Relaxed structures: Pmmn CuTe(001) on Fm-3m MgSe(100)

7 cells of CuTe(001) on 6 of MgSe(100), with [2-10] along [011]; the film is strained by +2.5% and −2.4% in the plane and −0.3% along its normal. The learned potential PET-MAD placed the film on the substrate, for up to three pairs of terminations. DFT then relaxed up to 6 Å on each side of the interface, with the rest of the substrate held and the rest of the film rigid, and the same atoms of each slab alone.

The interface (28 Cu, 42 Mg, 42 Se and 28 Te atoms), relaxed in r2SCAN+rVV10:
140
Lattice="-7.7089 0 0 -3.8544 -11.5633 0 0 0 44.8" pbc="T T F"
Se -9.63 -9.643 7.015
Se -5.775 -9.643 7.015
Se -9.63 -5.789 7.015
Se -5.775 -5.789 7.015
Se -5.775 -1.935 7.015
Se -1.921 -1.935 7.015
Mg -7.704 -7.713 7.228
Mg -3.849 -7.713 7.228
Mg -7.704 -3.858 7.228
Mg -3.849 -3.858 7.228
Mg -7.704 -0.004 7.228
Mg -3.849 -0.004 7.228
Mg -9.635 -9.635 9.751
Mg -5.781 -9.635 9.751
Mg -5.781 -5.781 9.751
Mg -1.926 -5.781 9.751
Mg -5.781 -1.926 9.751
Mg -1.926 -1.926 9.751
Se -7.71 -7.712 9.858
Se -3.856 -7.712 9.858
Se -7.71 -3.857 9.858
Se -3.856 -3.857 9.858
Se -3.856 -0.003 9.858
Se -0.002 -0.003 9.858
Se -9.636 -9.636 12.546
Se -5.782 -9.636 12.546
Mg -7.709 -7.709 12.546
Mg -3.854 -7.709 12.546
Se -5.782 -5.782 12.546
Se -1.927 -5.782 12.546
Mg -7.709 -3.854 12.546
Mg -3.854 -3.854 12.546
Se -5.782 -1.927 12.546
Se -1.927 -1.927 12.546
Mg -3.854 0 12.546
Mg 0 0 12.546
Mg -9.636 -9.636 15.271
Mg -5.782 -9.636 15.271
Se -7.709 -7.709 15.271
Se -3.854 -7.709 15.271
Mg -5.782 -5.782 15.271
Mg -1.927 -5.782 15.271
Se -7.709 -3.854 15.271
Se -3.854 -3.854 15.271
Mg -5.782 -1.927 15.271
Mg -1.927 -1.927 15.271
Se -3.854 0 15.271
Se 0 0 15.271
Se -9.636 -9.636 17.997
Se -5.782 -9.636 17.997
Mg -7.709 -7.709 17.997
Mg -3.854 -7.709 17.997
Se -5.782 -5.782 17.997
Se -1.927 -5.782 17.997
Mg -7.709 -3.854 17.997
Mg -3.854 -3.854 17.997
Se -5.782 -1.927 17.997
Se -1.927 -1.927 17.997
Mg -3.854 0 17.997
Mg 0 0 17.997
Se -7.712 -7.707 20.696
Se -3.843 -7.706 20.701
Se -7.716 -3.854 20.696
Se -3.846 -3.853 20.696
Se -3.856 0 20.695
Se -0.005 -0.001 20.702
Mg -9.64 -9.641 20.779
Mg -5.777 -9.629 20.773
Mg -9.634 -5.783 20.788
Mg -5.777 -5.782 20.771
Mg -5.787 -1.928 20.775
Mg -1.928 -1.921 20.786
Mg -7.711 -7.707 23.315
Mg -3.849 -7.702 23.336
Mg -7.71 -3.854 23.315
Mg -3.853 -3.853 23.312
Mg -3.855 0.001 23.311
Mg -0.003 -0.003 23.34
Se -9.639 -9.652 23.522
Se -5.78 -9.617 23.499
Se -5.771 -5.779 23.492
Se -5.792 -1.938 23.506
Se -1.938 -1.916 23.549
Se -9.624 -5.78 23.561
Te -6.21 -10.321 27.116
Te -8.931 -8.591 27.094
Te -3.992 -7.011 27.085
Te -6.756 -5.314 27.102
Te -1.798 -3.683 27.103
Te -4.519 -2.029 27.102
Te -7.322 -0.35 27.077
Cu -10.017 -10.299 28.72
Cu -5.127 -8.619 28.741
Cu -2.91 -5.338 28.736
Cu -8.378 -2.03 28.733
Cu -7.826 -6.981 28.776
Cu -5.649 -3.667 28.754
Cu -3.475 -0.366 28.787
Cu -4.834 -11.108 29.265
Cu -7.582 -9.451 29.289
Cu -10.298 -7.822 29.259
Cu -5.402 -6.137 29.274
Cu -8.117 -4.511 29.275
Cu -3.168 -2.846 29.273
Cu -5.909 -1.206 29.269
Te -8.693 -11.104 30.934
Te -3.721 -9.457 30.893
Te -6.45 -7.812 30.936
Te -9.251 -6.146 30.918
Te -4.252 -4.517 30.915
Te -7.037 -2.835 30.919
Te -2.049 -1.21 30.919
Te -6.197 -10.284 34.165
Te -8.95 -8.632 34.165
Te -3.994 -6.98 34.165
Te -6.747 -5.328 34.165
Te -1.792 -3.676 34.165
Te -4.545 -2.024 34.165
Te -7.298 -0.372 34.165
Cu -10.047 -10.286 35.822
Cu -5.091 -8.634 35.822
Cu -7.845 -6.982 35.822
Cu -2.889 -5.33 35.822
Cu -5.642 -3.678 35.822
Cu -0.686 -2.026 35.822
Cu -3.439 -0.374 35.822
Cu -4.821 -11.116 36.329
Cu -7.575 -9.464 36.329
Cu -2.619 -7.812 36.329
Cu -5.372 -6.161 36.329
Cu -8.125 -4.509 36.329
Cu -3.169 -2.857 36.329
Cu -5.923 -1.205 36.329
Te -8.675 -11.116 37.996
Te -3.72 -9.464 37.996
Te -6.473 -7.812 37.996
Te -9.226 -6.16 37.996
Te -4.27 -4.508 37.996
Te -7.023 -2.856 37.996
Te -2.068 -1.204 37.996

The strained slab of Pmmn CuTe(001) alone (28 Cu and 28 Te atoms), relaxed in r2SCAN+rVV10:
56
Lattice="-7.7089 0 0 -3.8544 -11.5633 0 0 0 24" pbc="T T F"
Te -6.192 -10.285 6.588
Te -8.949 -8.639 6.59
Te -3.99 -6.981 6.589
Te -6.747 -5.336 6.587
Te -1.787 -3.68 6.591
Te -4.543 -2.027 6.585
Te -7.295 -0.378 6.591
Cu -10.056 -10.286 8.246
Cu -5.085 -8.637 8.244
Cu -7.851 -6.985 8.244
Cu -2.888 -5.331 8.245
Cu -5.646 -3.681 8.24
Cu -0.686 -2.029 8.245
Cu -3.438 -0.377 8.241
Cu -4.823 -11.113 8.76
Cu -7.566 -9.464 8.756
Cu -2.618 -7.808 8.76
Cu -5.373 -6.158 8.757
Cu -8.114 -4.508 8.759
Cu -3.175 -2.852 8.756
Cu -5.911 -1.204 8.756
Te -8.671 -11.112 10.4
Te -3.716 -9.462 10.406
Te -6.47 -7.811 10.402
Te -9.223 -6.156 10.404
Te -4.268 -4.508 10.402
Te -7.018 -2.851 10.403
Te -2.065 -1.206 10.403
Te -6.192 -10.281 13.539
Te -8.946 -8.629 13.539
Te -3.99 -6.977 13.539
Te -6.743 -5.325 13.539
Te -1.787 -3.673 13.539
Te -4.54 -2.021 13.539
Te -7.294 -0.369 13.539
Cu -10.043 -10.283 15.196
Cu -5.087 -8.631 15.196
Cu -7.84 -6.979 15.196
Cu -2.884 -5.327 15.196
Cu -5.637 -3.675 15.196
Cu -0.682 -2.023 15.196
Cu -3.435 -0.371 15.196
Cu -4.817 -11.114 15.703
Cu -7.57 -9.462 15.703
Cu -2.614 -7.81 15.703
Cu -5.367 -6.158 15.703
Cu -8.121 -4.506 15.703
Cu -3.165 -2.854 15.703
Cu -5.918 -1.202 15.703
Te -8.671 -11.113 17.37
Te -3.715 -9.461 17.37
Te -6.468 -7.809 17.37
Te -9.221 -6.157 17.37
Te -4.266 -4.505 17.37
Te -7.019 -2.854 17.37
Te -2.063 -1.202 17.37
